Relaxed structures from a DFT study of an adatom of Na on free-standing monolayer 2H-MoSe2

They can include metastable forms and reference structures, such as a clean host or a free molecule. Learned potentials proposed many of the starting structures, and made any amorphous part.

A slab (Mo36NaSe72, net moment 1 μB), relaxed in HSE06:
109
Lattice="19.6876 0 0 -9.8438 17.05 0 0 0 19" pbc="T T F"
Se 0.008 1.902 6.819
Se 3.292 1.891 6.803
Se 6.567 1.894 6.794
Se 9.84 1.894 6.793
Se 13.115 1.891 6.803
Se 16.399 1.901 6.819
Se -1.641 4.747 6.793
Se 1.647 4.736 6.801
Se 4.924 4.737 6.795
Se 8.203 4.739 6.792
Se 11.482 4.737 6.795
Se 14.76 4.735 6.8
Se -3.283 7.577 6.794
Se 0.002 7.577 6.794
Se 3.284 7.58 6.792
Se 6.564 7.582 6.791
Se 9.842 7.582 6.791
Se 13.122 7.58 6.793
Se -4.92 10.416 6.79
Se -1.641 10.415 6.79
Se 1.639 10.416 6.79
Se 4.922 10.423 6.791
Se 8.203 10.428 6.795
Se 11.484 10.423 6.791
Se -6.555 13.255 6.797
Se -3.278 13.255 6.79
Se -0.003 13.255 6.79
Se 3.275 13.255 6.796
Se 6.564 13.273 6.799
Se 9.843 13.273 6.8
Se -8.155 16.084 6.77
Se -4.905 16.097 6.794
Se -1.64 16.097 6.79
Se 1.625 16.097 6.793
Se 4.874 16.084 6.769
Se 8.204 16.143 6.845
Mo 4.933 2.842 8.447
Mo 8.204 2.844 8.443
Mo 11.475 2.842 8.447
Mo -3.281 5.688 8.449
Mo 0 5.689 8.449
Mo 3.287 5.69 8.446
Mo 6.565 5.688 8.442
Mo 9.842 5.688 8.442
Mo 13.12 5.689 8.446
Mo -4.923 8.526 8.443
Mo -1.641 8.525 8.443
Mo 1.642 8.526 8.442
Mo 4.925 8.529 8.441
Mo 8.203 8.529 8.441
Mo 11.482 8.529 8.441
Mo -6.558 11.36 8.442
Mo -3.28 11.362 8.441
Mo -0.001 11.362 8.441
Mo 3.277 11.36 8.442
Mo 6.558 11.372 8.444
Mo 9.848 11.372 8.444
Mo -8.189 14.208 8.449
Mo -4.91 14.202 8.444
Mo -1.641 14.202 8.442
Mo 1.63 14.202 8.444
Mo 4.908 14.208 8.449
Mo -3.271 17.046 8.444
Mo -0.01 17.046 8.444
Mo -1.64 2.883 8.455
Mo 1.667 2.852 8.456
Mo 14.74 2.851 8.456
Mo 8.202 14.198 8.453
Mo -9.719 17.031 8.452
Mo -6.537 17.034 8.451
Mo 3.258 17.034 8.45
Mo 6.439 17.03 8.451
Se 0.018 1.908 10.086
Se 3.305 1.89 10.098
Se 6.571 1.893 10.094
Se 9.836 1.893 10.094
Se 13.102 1.889 10.097
Se 16.389 1.907 10.086
Se 1.652 4.749 10.098
Se 4.929 4.74 10.094
Se 8.203 4.74 10.092
Se 11.478 4.74 10.093
Se 14.755 4.748 10.098
Se -1.641 4.76 10.107
Se -3.284 7.584 10.094
Se 0.003 7.584 10.094
Se 3.286 7.584 10.093
Se 6.564 7.582 10.091
Se 9.842 7.582 10.091
Se 13.121 7.584 10.093
Se -4.919 10.417 10.093
Se -1.641 10.417 10.092
Se 1.638 10.417 10.093
Se 4.92 10.42 10.093
Se 8.203 10.423 10.09
Se 11.486 10.42 10.093
Se -6.55 13.25 10.093
Se 3.27 13.25 10.092
Se -3.276 13.253 10.094
Se -0.005 13.253 10.094
Se 6.557 13.261 10.096
Se 9.849 13.262 10.096
Se -8.147 16.078 10.133
Se -4.899 16.093 10.098
Se -1.64 16.095 10.095
Se 1.618 16.094 10.097
Se 4.866 16.077 10.132
Se 8.203 16.129 10.053
Na 18.054 0.897 12.231

A slab (Mo36NaSe72, charge -1), relaxed in r2SCAN+rVV10:
109
Lattice="19.822 0 0 -9.911 17.1663 0 0 0 19" pbc="T T F"
Se 3.316 1.911 6.831
Se 6.614 1.909 6.834
Se 9.914 1.907 6.827
Se 13.214 1.909 6.834
Se 16.512 1.911 6.831
Se -1.652 4.77 6.835
Se 1.658 4.769 6.836
Se 4.963 4.768 6.835
Se 8.263 4.767 6.83
Se 11.564 4.767 6.83
Se 14.865 4.768 6.835
Se -3.302 7.63 6.83
Se 0.003 7.629 6.828
Se 3.308 7.63 6.83
Se 6.612 7.627 6.827
Se 9.914 7.626 6.83
Se 13.216 7.627 6.827
Se -4.952 10.487 6.83
Se -1.649 10.489 6.828
Se 1.655 10.489 6.828
Se 4.957 10.487 6.83
Se 8.263 10.484 6.835
Se 11.564 10.484 6.835
Se -6.604 13.346 6.837
Se -3.3 13.349 6.828
Se 0.003 13.35 6.828
Se 3.305 13.349 6.828
Se 6.609 13.345 6.836
Se 9.914 13.34 6.832
Se -4.949 16.212 6.837
Se -1.647 16.211 6.83
Se 1.652 16.211 6.83
Se 4.954 16.212 6.836
Se 0.002 1.909 6.855
Se -8.252 16.209 6.855
Se 8.258 16.209 6.855
Mo 3.325 0.019 8.493
Mo 6.617 -0.001 8.486
Mo 9.914 0.004 8.483
Mo 13.21 -0.001 8.485
Mo 16.502 0.019 8.492
Mo 1.682 2.866 8.492
Mo 4.96 2.86 8.491
Mo 8.269 2.86 8.485
Mo 11.558 2.86 8.485
Mo 14.867 2.86 8.491
Mo 18.145 2.866 8.492
Mo -3.305 5.726 8.486
Mo 0.003 5.73 8.487
Mo 3.311 5.726 8.485
Mo 6.615 5.726 8.485
Mo 9.914 5.72 8.484
Mo 13.213 5.726 8.485
Mo -1.646 8.582 8.483
Mo 1.651 8.582 8.483
Mo 4.963 8.579 8.483
Mo 8.259 8.575 8.485
Mo 11.568 8.575 8.485
Mo 14.864 8.579 8.483
Mo -6.602 11.436 8.486
Mo -3.299 11.446 8.483
Mo 0.003 11.442 8.481
Mo 3.304 11.445 8.483
Mo 6.607 11.436 8.486
Mo 9.914 11.441 8.491
Mo -4.945 14.299 8.488
Mo -1.651 14.3 8.483
Mo 1.656 14.3 8.482
Mo 4.95 14.299 8.487
Mo 8.269 14.277 8.493
Mo 11.558 14.278 8.493
Mo -9.908 17.164 8.501
Se 0.003 1.943 10.129
Se 6.62 1.908 10.139
Se 9.914 1.906 10.14
Se 13.207 1.907 10.139
Se -1.656 4.781 10.139
Se 1.661 4.781 10.138
Se 4.965 4.774 10.139
Se 8.264 4.768 10.139
Se 11.563 4.768 10.139
Se 14.863 4.774 10.139
Se -3.302 7.633 10.137
Se 0.003 7.634 10.139
Se 3.307 7.633 10.137
Se 6.61 7.628 10.141
Se 9.914 7.625 10.139
Se 13.217 7.627 10.141
Se -4.948 10.485 10.137
Se -1.648 10.489 10.136
Se 1.654 10.489 10.136
Se 4.954 10.485 10.137
Se 8.259 10.479 10.139
Se 11.569 10.479 10.139
Se -6.596 13.337 10.14
Se -3.295 13.347 10.14
Se 0.003 13.349 10.136
Se 3.301 13.347 10.139
Se 6.601 13.337 10.139
Se -8.225 16.193 10.131
Se -4.937 16.21 10.139
Se -1.644 16.209 10.137
Se 1.649 16.209 10.136
Se 4.943 16.209 10.139
Se 8.23 16.192 10.13
Se 3.322 1.916 10.152
Se 16.505 1.915 10.152
Se 9.913 13.331 10.153
Na 0.001 0.001 12.173

A slab (Mo36NaSe72, charge -1), relaxed in r2SCAN+rVV10:
109
Lattice="19.822 0 0 -9.911 17.1663 0 0 0 19" pbc="T T F"
Se 0.008 1.915 6.842
Se 3.311 1.912 6.829
Se 6.609 1.91 6.824
Se 9.907 1.91 6.825
Se 13.205 1.912 6.828
Se 16.509 1.915 6.843
Se -1.653 4.777 6.83
Se 1.657 4.778 6.827
Se 4.958 4.774 6.824
Se 8.258 4.772 6.822
Se 11.558 4.773 6.824
Se 14.859 4.778 6.827
Se -3.306 7.634 6.827
Se -0.001 7.634 6.828
Se 3.304 7.635 6.824
Se 6.607 7.632 6.823
Se 9.909 7.632 6.822
Se 13.212 7.635 6.824
Se -4.956 10.494 6.823
Se -1.653 10.494 6.824
Se 1.65 10.494 6.824
Se 4.953 10.491 6.823
Se 8.258 10.49 6.824
Se 11.563 10.492 6.823
Se 6.604 13.346 6.827
Se 9.912 13.346 6.829
Se -6.607 13.353 6.827
Se -3.305 13.354 6.825
Se -0.002 13.354 6.825
Se 3.301 13.353 6.828
Se -8.255 16.213 6.828
Se -4.954 16.216 6.826
Se -1.653 16.215 6.824
Se 1.648 16.216 6.827
Se 4.949 16.213 6.829
Se 8.258 16.205 6.839
Mo 3.308 0.002 8.483
Mo 6.609 0.002 8.479
Mo 9.907 0.002 8.479
Mo 13.208 0.003 8.483
Mo -1.653 2.88 8.484
Mo 1.674 2.879 8.485
Mo 4.962 2.868 8.48
Mo 8.258 2.867 8.478
Mo 11.554 2.868 8.48
Mo 14.841 2.88 8.485
Mo -3.308 5.728 8.483
Mo 0.002 5.728 8.483
Mo 3.309 5.73 8.48
Mo 6.608 5.726 8.477
Mo 9.908 5.726 8.477
Mo 13.207 5.729 8.48
Mo -4.958 8.59 8.479
Mo -1.653 8.589 8.479
Mo 1.652 8.59 8.479
Mo 4.955 8.586 8.477
Mo 8.259 8.585 8.477
Mo 11.559 8.586 8.477
Mo -6.607 11.445 8.478
Mo -3.305 11.447 8.478
Mo -0.001 11.447 8.478
Mo 3.301 11.444 8.479
Mo 6.605 11.439 8.48
Mo 9.91 11.439 8.48
Mo -8.258 14.305 8.483
Mo -4.955 14.308 8.479
Mo -1.653 14.309 8.478
Mo 1.648 14.308 8.48
Mo 4.954 14.304 8.482
Mo 8.257 14.282 8.485
Mo -9.899 17.16 8.483
Mo 6.594 17.159 8.483
Se 0.023 1.923 10.119
Se 3.321 1.912 10.134
Se 6.612 1.91 10.132
Se 9.904 1.91 10.132
Se 13.195 1.912 10.135
Se 16.494 1.924 10.118
Se -1.653 4.785 10.137
Se 1.662 4.787 10.136
Se 4.961 4.776 10.133
Se 8.258 4.773 10.132
Se 11.555 4.776 10.133
Se 14.854 4.787 10.136
Se -3.307 7.639 10.133
Se 0 7.638 10.132
Se 3.306 7.637 10.132
Se 6.607 7.632 10.13
Se 9.909 7.632 10.131
Se 13.21 7.638 10.132
Se -4.956 10.495 10.133
Se -1.653 10.496 10.133
Se 1.65 10.494 10.133
Se 4.952 10.489 10.133
Se 8.258 10.486 10.133
Se 11.564 10.489 10.132
Se -6.604 13.35 10.133
Se 6.599 13.337 10.135
Se 9.917 13.337 10.134
Se -3.304 13.354 10.131
Se -0.003 13.353 10.132
Se 3.298 13.35 10.132
Se -8.249 16.209 10.137
Se -4.95 16.214 10.134
Se -1.653 16.214 10.133
Se 1.644 16.214 10.134
Se 4.943 16.209 10.137
Se 8.258 16.188 10.119
Na 18.169 0.955 12.178

A slab (Mo36NaSe72, charge -1, net moment 2 μB), relaxed in r2SCAN+rVV10:
109
Lattice="19.822 0 0 -9.911 17.1663 0 0 0 19" pbc="T T F"
Se 0.007 1.912 6.844
Se 3.311 1.909 6.83
Se 6.609 1.907 6.824
Se 9.908 1.907 6.825
Se 13.206 1.909 6.829
Se 16.509 1.912 6.846
Se -1.653 4.776 6.83
Se 1.657 4.776 6.827
Se 4.958 4.771 6.824
Se 8.259 4.769 6.822
Se 11.559 4.77 6.824
Se 14.86 4.775 6.828
Se -3.305 7.632 6.827
Se 0 7.632 6.828
Se 3.304 7.632 6.824
Se 6.607 7.629 6.822
Se 9.91 7.629 6.822
Se 13.213 7.632 6.825
Se -4.955 10.492 6.824
Se -1.653 10.492 6.824
Se 1.65 10.491 6.824
Se 4.953 10.489 6.824
Se 8.259 10.487 6.824
Se 11.564 10.489 6.824
Se -6.606 13.35 6.827
Se 6.604 13.343 6.828
Se 9.912 13.344 6.83
Se -3.304 13.351 6.825
Se -0.002 13.351 6.824
Se 3.301 13.35 6.828
Se -8.254 16.209 6.83
Se -4.953 16.212 6.827
Se -1.653 16.212 6.824
Se 1.648 16.212 6.827
Se 4.948 16.21 6.83
Se 8.259 16.204 6.843
Mo 6.61 -0.001 8.479
Mo 13.207 -0.001 8.484
Mo -1.65 2.881 8.485
Mo 1.674 2.878 8.485
Mo 4.964 2.866 8.48
Mo 8.258 2.864 8.477
Mo 11.555 2.865 8.48
Mo 14.838 2.878 8.486
Mo -3.308 5.728 8.484
Mo 0.003 5.726 8.483
Mo 3.31 5.727 8.48
Mo 6.609 5.723 8.477
Mo 9.909 5.723 8.477
Mo 13.207 5.726 8.48
Mo -4.957 8.588 8.479
Mo -1.654 8.588 8.48
Mo 1.653 8.587 8.479
Mo 4.956 8.583 8.477
Mo 8.259 8.581 8.477
Mo 11.56 8.583 8.477
Mo -6.606 11.441 8.479
Mo -3.304 11.444 8.478
Mo -0.001 11.444 8.478
Mo 3.301 11.441 8.479
Mo 6.606 11.436 8.48
Mo 9.911 11.434 8.48
Mo -8.256 14.301 8.484
Mo -4.954 14.305 8.48
Mo -1.652 14.306 8.478
Mo 1.647 14.305 8.48
Mo 4.953 14.301 8.483
Mo 8.256 14.278 8.485
Mo -9.896 17.156 8.485
Mo -6.602 17.164 8.484
Mo -0.004 17.164 8.479
Mo 6.591 17.153 8.486
Se 0.025 1.922 10.119
Se 3.321 1.91 10.134
Se 6.612 1.908 10.132
Se 9.904 1.908 10.132
Se 13.194 1.909 10.136
Se 16.494 1.921 10.118
Se -1.652 4.784 10.138
Se 1.663 4.785 10.137
Se 4.962 4.773 10.133
Se 8.259 4.77 10.131
Se 11.555 4.772 10.133
Se 14.854 4.785 10.137
Se -3.306 7.637 10.134
Se 0.001 7.636 10.132
Se 3.306 7.635 10.132
Se 6.608 7.629 10.131
Se 9.909 7.629 10.131
Se 13.211 7.635 10.132
Se -4.955 10.492 10.133
Se -1.652 10.494 10.133
Se 1.65 10.492 10.133
Se 4.952 10.486 10.132
Se 8.258 10.482 10.133
Se 11.565 10.486 10.133
Se -6.603 13.346 10.134
Se 3.298 13.347 10.132
Se 6.599 13.333 10.136
Se 9.917 13.335 10.134
Se -3.303 13.351 10.133
Se -0.003 13.35 10.133
Se -8.247 16.205 10.138
Se -4.949 16.211 10.134
Se -1.653 16.211 10.133
Se 1.643 16.211 10.134
Se 4.941 16.205 10.138
Se 8.259 16.184 10.12
Na 18.18 0.946 12.178

A slab (Mo36NaSe72, charge -2, net moment 1 μB), relaxed in r2SCAN+rVV10:
109
Lattice="19.822 0 0 -9.911 17.1663 0 0 0 19" pbc="T T F"
Se 3.308 1.909 6.741
Se 6.61 1.909 6.733
Se 9.913 1.908 6.73
Se 13.217 1.909 6.732
Se 16.519 1.909 6.741
Se -1.65 4.762 6.741
Se 1.655 4.762 6.741
Se 4.959 4.767 6.733
Se 8.262 4.768 6.729
Se 11.565 4.768 6.729
Se 14.867 4.767 6.733
Se -3.301 7.628 6.731
Se 0.002 7.626 6.733
Se 3.306 7.628 6.731
Se 6.61 7.629 6.729
Se 9.913 7.628 6.729
Se 13.216 7.629 6.729
Se -4.954 10.491 6.731
Se -1.65 10.49 6.73
Se 1.654 10.49 6.73
Se 4.959 10.49 6.731
Se 8.262 10.489 6.733
Se 11.564 10.489 6.733
Se 9.913 13.348 6.74
Se -6.61 13.354 6.739
Se -3.303 13.353 6.733
Se 0.002 13.351 6.729
Se 3.308 13.353 6.733
Se 6.615 13.353 6.74
Se -4.958 16.216 6.741
Se -1.65 16.213 6.732
Se 1.655 16.213 6.731
Se 4.963 16.216 6.741
Se 0.003 1.899 6.751
Se -8.264 16.216 6.754
Se 8.269 16.216 6.754
Mo 0.003 0.003 8.416
Mo 3.311 0.01 8.399
Mo 6.613 0.004 8.387
Mo 9.914 0.001 8.383
Mo 13.214 0.004 8.387
Mo 16.517 0.009 8.399
Mo 1.662 2.859 8.399
Mo 4.965 2.864 8.389
Mo 8.263 2.862 8.384
Mo 11.564 2.862 8.383
Mo 14.862 2.864 8.389
Mo 18.166 2.858 8.399
Mo -3.306 5.725 8.387
Mo 0.003 5.722 8.39
Mo 3.309 5.725 8.387
Mo 6.612 5.723 8.383
Mo 9.913 5.723 8.382
Mo 13.215 5.723 8.383
Mo -4.953 8.582 8.383
Mo -1.651 8.583 8.384
Mo 1.655 8.582 8.384
Mo 4.958 8.582 8.383
Mo 8.263 8.579 8.383
Mo 11.564 8.58 8.383
Mo -6.605 11.441 8.387
Mo -3.3 11.444 8.384
Mo 0.002 11.445 8.383
Mo 3.306 11.444 8.384
Mo 6.609 11.441 8.387
Mo 9.914 11.436 8.389
Mo -4.953 14.305 8.39
Mo -1.648 14.303 8.384
Mo 1.653 14.304 8.384
Mo 4.958 14.304 8.39
Mo 8.267 14.295 8.398
Mo 11.559 14.295 8.398
Se 6.617 1.91 10.041
Se 9.913 1.908 10.037
Se 13.211 1.91 10.041
Se -1.654 4.778 10.043
Se 1.659 4.778 10.044
Se 4.963 4.772 10.04
Se 8.264 4.769 10.036
Se 11.563 4.769 10.036
Se 14.863 4.772 10.04
Se -3.302 7.632 10.038
Se 0.002 7.632 10.039
Se 3.307 7.632 10.038
Se 6.611 7.629 10.037
Se 9.913 7.627 10.037
Se 13.216 7.629 10.037
Se -4.951 10.488 10.037
Se -1.649 10.491 10.036
Se 1.653 10.491 10.036
Se 4.956 10.488 10.037
Se 8.26 10.483 10.039
Se 11.566 10.483 10.039
Se -6.599 13.342 10.044
Se -3.298 13.35 10.038
Se 3.303 13.35 10.039
Se 6.604 13.342 10.044
Se 0.002 13.35 10.037
Se -4.942 16.212 10.043
Se -1.647 16.212 10.037
Se 1.651 16.212 10.037
Se 4.948 16.212 10.043
Se 0.003 1.929 10.062
Se 3.319 1.915 10.056
Se 16.508 1.915 10.056
Se 9.913 13.336 10.055
Se -8.237 16.201 10.058
Se 8.243 16.201 10.058
Na 0.003 0.001 12.271

A slab (Mo36NaSe72, charge -2, net moment 1 μB), relaxed in r2SCAN+rVV10:
109
Lattice="19.822 0 0 -9.911 17.1663 0 0 0 19" pbc="T T F"
Se -0.004 1.906 6.726
Se 3.302 1.912 6.714
Se 6.607 1.908 6.706
Se 9.91 1.908 6.707
Se 13.214 1.912 6.713
Se 16.521 1.906 6.727
Se -1.652 4.763 6.723
Se 1.654 4.768 6.711
Se 4.956 4.77 6.707
Se 8.259 4.77 6.702
Se 11.561 4.77 6.707
Se 14.863 4.768 6.711
Se -3.303 7.626 6.713
Se -0.001 7.626 6.714
Se 3.303 7.631 6.707
Se 6.607 7.63 6.703
Se 9.91 7.63 6.703
Se 13.214 7.631 6.707
Se -4.956 10.492 6.709
Se -1.652 10.491 6.708
Se 1.651 10.492 6.709
Se 4.955 10.492 6.705
Se 8.258 10.491 6.707
Se 11.563 10.492 6.705
Se -6.612 13.355 6.713
Se -3.305 13.353 6.709
Se 0 13.353 6.709
Se 3.307 13.356 6.714
Se 6.61 13.351 6.713
Se 9.907 13.351 6.714
Se -8.265 16.217 6.723
Se -4.961 16.216 6.712
Se -1.652 16.214 6.709
Se 1.656 16.216 6.712
Se 4.961 16.217 6.723
Se 8.259 16.219 6.723
Mo 3.304 0.005 8.369
Mo 6.606 0.002 8.361
Mo 9.911 0.001 8.361
Mo 13.213 0.006 8.369
Mo 19.819 -0.001 8.383
Mo -1.651 2.862 8.384
Mo 1.657 2.87 8.368
Mo 4.961 2.864 8.361
Mo 8.258 2.866 8.358
Mo 11.558 2.864 8.361
Mo 14.857 2.87 8.367
Mo 0.007 5.719 8.369
Mo 3.306 5.726 8.361
Mo 6.61 5.723 8.357
Mo 9.907 5.724 8.357
Mo 13.211 5.725 8.361
Mo 16.511 5.719 8.369
Mo -4.957 8.584 8.361
Mo -1.653 8.587 8.364
Mo 1.653 8.584 8.361
Mo 4.956 8.585 8.358
Mo 8.259 8.582 8.357
Mo 11.56 8.585 8.358
Mo -3.303 11.445 8.361
Mo -0.002 11.445 8.361
Mo 3.305 11.443 8.361
Mo 6.605 11.439 8.361
Mo 9.912 11.438 8.361
Mo 13.212 11.443 8.361
Mo -4.956 14.308 8.364
Mo -1.652 14.306 8.361
Mo 1.65 14.308 8.364
Mo 4.961 14.304 8.369
Mo 8.258 14.303 8.368
Mo 11.558 14.304 8.369
Mo 6.609 17.164 8.383
Se 0.01 1.914 10.034
Se 3.314 1.915 10.02
Se 6.611 1.91 10.014
Se 9.907 1.91 10.013
Se 13.202 1.914 10.021
Se 16.506 1.914 10.032
Se -1.652 4.781 10.028
Se 1.663 4.778 10.024
Se 4.961 4.773 10.012
Se 8.259 4.772 10.012
Se 11.557 4.773 10.012
Se 14.855 4.778 10.023
Se -3.306 7.633 10.016
Se 0.001 7.633 10.015
Se 3.306 7.633 10.014
Se 6.609 7.629 10.011
Se 9.908 7.629 10.011
Se 13.211 7.633 10.013
Se -4.956 10.492 10.013
Se -1.652 10.494 10.017
Se 1.651 10.492 10.013
Se 4.954 10.488 10.015
Se 8.258 10.485 10.012
Se 11.563 10.488 10.015
Se -6.607 13.35 10.016
Se 3.302 13.35 10.015
Se 6.606 13.339 10.022
Se 9.911 13.339 10.021
Se -3.303 13.352 10.015
Se -0.002 13.352 10.016
Se -8.25 16.208 10.029
Se -4.953 16.215 10.017
Se -1.652 16.214 10.013
Se 1.648 16.215 10.017
Se 4.945 16.208 10.028
Se 8.259 16.202 10.037
Na 18.166 0.965 12.298

A slab (Mo36NaSe72, charge -2, net moment 3 μB), relaxed in r2SCAN+rVV10:
109
Lattice="19.822 0 0 -9.911 17.1663 0 0 0 19" pbc="T T F"
Se 3.308 1.91 6.744
Se 6.61 1.909 6.736
Se 9.913 1.908 6.733
Se 13.217 1.909 6.736
Se 16.518 1.91 6.744
Se -1.65 4.762 6.744
Se 1.655 4.762 6.744
Se 4.959 4.768 6.736
Se 8.262 4.769 6.733
Se 11.564 4.769 6.733
Se 14.867 4.768 6.737
Se -3.301 7.629 6.734
Se 0.002 7.626 6.736
Se 3.306 7.629 6.734
Se 6.61 7.629 6.733
Se 9.913 7.629 6.732
Se 13.216 7.629 6.733
Se -4.954 10.491 6.735
Se -1.65 10.491 6.734
Se 1.654 10.491 6.734
Se 4.958 10.491 6.735
Se 8.262 10.489 6.737
Se 11.564 10.489 6.737
Se 9.913 13.348 6.744
Se -6.61 13.354 6.744
Se -3.304 13.353 6.736
Se 0.002 13.352 6.733
Se 3.308 13.353 6.736
Se 6.615 13.354 6.744
Se -4.958 16.216 6.745
Se -1.651 16.213 6.735
Se 1.655 16.213 6.735
Se 4.962 16.216 6.745
Se 0.002 1.898 6.756
Se -8.264 16.217 6.759
Se 8.269 16.217 6.759
Mo 0.002 0.002 8.421
Mo 3.31 0.011 8.402
Mo 6.613 0.005 8.39
Mo 9.913 0.001 8.386
Mo 13.213 0.005 8.39
Mo 16.517 0.011 8.402
Mo 1.662 2.858 8.402
Mo 4.965 2.864 8.392
Mo 8.263 2.862 8.387
Mo 11.564 2.862 8.387
Mo 14.861 2.864 8.392
Mo 18.165 2.858 8.402
Mo -3.306 5.725 8.39
Mo 0.002 5.723 8.393
Mo 3.31 5.725 8.39
Mo 6.612 5.724 8.387
Mo 9.913 5.723 8.385
Mo 13.214 5.724 8.387
Mo -4.953 8.582 8.386
Mo -1.65 8.583 8.387
Mo 1.654 8.583 8.387
Mo 4.958 8.582 8.386
Mo 8.262 8.58 8.387
Mo 11.564 8.58 8.387
Mo -6.606 11.441 8.39
Mo -3.301 11.445 8.387
Mo 0.002 11.445 8.386
Mo 3.305 11.445 8.387
Mo 6.61 11.441 8.39
Mo 9.913 11.437 8.393
Mo -4.954 14.304 8.394
Mo -1.648 14.304 8.387
Mo 1.653 14.304 8.387
Mo 4.958 14.304 8.394
Mo 8.268 14.296 8.402
Mo 11.559 14.296 8.402
Se 6.616 1.91 10.044
Se 9.913 1.908 10.04
Se 13.21 1.91 10.044
Se -1.655 4.778 10.046
Se 1.659 4.778 10.047
Se 4.964 4.773 10.043
Se 8.263 4.77 10.039
Se 11.563 4.77 10.039
Se 14.863 4.773 10.043
Se -3.302 7.632 10.041
Se 0.002 7.633 10.042
Se 3.307 7.632 10.041
Se 6.61 7.629 10.04
Se 9.913 7.627 10.04
Se 13.216 7.629 10.041
Se -4.951 10.488 10.04
Se -1.649 10.491 10.039
Se 1.653 10.491 10.039
Se 4.955 10.488 10.04
Se 8.26 10.483 10.043
Se 11.566 10.483 10.043
Se -6.599 13.343 10.047
Se 6.604 13.343 10.047
Se -3.298 13.35 10.042
Se 0.002 13.351 10.04
Se 3.303 13.35 10.042
Se -4.942 16.212 10.047
Se -1.647 16.212 10.04
Se 1.651 16.212 10.04
Se 4.947 16.212 10.047
Se 0.002 1.93 10.064
Se 3.319 1.916 10.06
Se 16.508 1.916 10.06
Se 9.913 13.336 10.06
Se -8.237 16.201 10.062
Se 8.242 16.201 10.062
Na 0.003 0.002 12.268

A slab (Mo36NaSe72, charge +1), relaxed in rev-vdW-DF2:
109
Lattice="19.8217 0 0 -9.9108 17.1661 0 0 0 19" pbc="T T F"
Se 0 1.908 6.724
Se 3.308 1.908 6.711
Se 6.609 1.909 6.704
Se 9.912 1.909 6.7
Se 13.215 1.91 6.704
Se 16.515 1.91 6.712
Se -1.655 4.766 6.707
Se 1.655 4.766 6.707
Se 4.958 4.767 6.703
Se 8.26 4.768 6.699
Se 11.562 4.768 6.699
Se 14.864 4.768 6.704
Se -3.306 7.629 6.699
Se 0 7.626 6.701
Se 3.305 7.628 6.699
Se 6.609 7.627 6.699
Se 9.911 7.627 6.699
Se 13.212 7.628 6.699
Se -4.958 10.49 6.7
Se -1.653 10.49 6.698
Se 1.653 10.49 6.698
Se 4.957 10.489 6.699
Se 8.261 10.487 6.703
Se 11.56 10.488 6.704
Se -6.61 13.349 6.708
Se 6.611 13.349 6.708
Se 9.912 13.345 6.712
Se -3.306 13.354 6.702
Se 0.001 13.353 6.699
Se 3.307 13.354 6.701
Se -8.258 16.21 6.724
Se -4.955 16.216 6.709
Se -1.651 16.215 6.701
Se 1.653 16.215 6.701
Se 4.957 16.216 6.709
Se 8.259 16.211 6.724
Mo 0 -0.001 8.393
Mo 3.314 0.007 8.39
Mo 6.612 0.002 8.378
Mo 9.912 0.002 8.374
Mo 13.212 0.003 8.378
Mo 16.51 0.007 8.389
Mo 1.664 2.866 8.388
Mo 4.961 2.863 8.382
Mo 8.262 2.863 8.375
Mo 11.562 2.863 8.375
Mo 14.862 2.864 8.383
Mo 18.16 2.867 8.389
Mo 0 5.72 8.378
Mo 3.308 5.724 8.376
Mo 6.61 5.722 8.374
Mo 9.911 5.721 8.373
Mo 13.212 5.723 8.375
Mo 16.514 5.725 8.377
Mo -1.653 8.583 8.372
Mo 1.653 8.582 8.372
Mo 4.957 8.581 8.372
Mo 8.26 8.579 8.374
Mo 11.561 8.579 8.375
Mo 14.864 8.582 8.373
Mo -3.305 11.444 8.373
Mo 0 11.444 8.371
Mo 3.305 11.443 8.372
Mo 6.608 11.439 8.377
Mo 9.91 11.437 8.383
Mo 13.214 11.439 8.378
Mo -4.957 14.305 8.38
Mo -1.651 14.306 8.373
Mo 1.653 14.307 8.373
Mo 4.958 14.306 8.379
Mo 8.261 14.292 8.389
Mo 11.562 14.291 8.39
Se 9.912 1.908 10.048
Se 8.262 4.769 10.048
Se 11.56 4.77 10.048
Se -3.306 7.634 10.047
Se 0 7.633 10.046
Se 3.305 7.633 10.046
Se 6.608 7.628 10.047
Se 9.91 7.625 10.048
Se 13.213 7.629 10.048
Se -4.953 10.486 10.048
Se -1.651 10.491 10.044
Se 1.651 10.49 10.044
Se 4.953 10.486 10.047
Se -3.3 13.349 10.047
Se 3.301 13.349 10.047
Se 0.001 13.351 10.045
Se -1.646 16.212 10.048
Se 1.648 16.212 10.048
Se 0.001 1.928 10.051
Se 3.318 1.915 10.06
Se 6.617 1.909 10.051
Se 13.207 1.91 10.052
Se 16.506 1.916 10.06
Se -1.658 4.782 10.054
Se 1.658 4.781 10.053
Se 4.962 4.775 10.05
Se 14.86 4.776 10.051
Se 8.256 10.48 10.051
Se 11.564 10.48 10.051
Se -6.599 13.338 10.055
Se 6.6 13.338 10.054
Se 9.911 13.334 10.06
Se -8.241 16.201 10.051
Se -4.941 16.211 10.054
Se 4.942 16.211 10.054
Se 8.242 16.201 10.051
Na -9.908 17.164 12.302
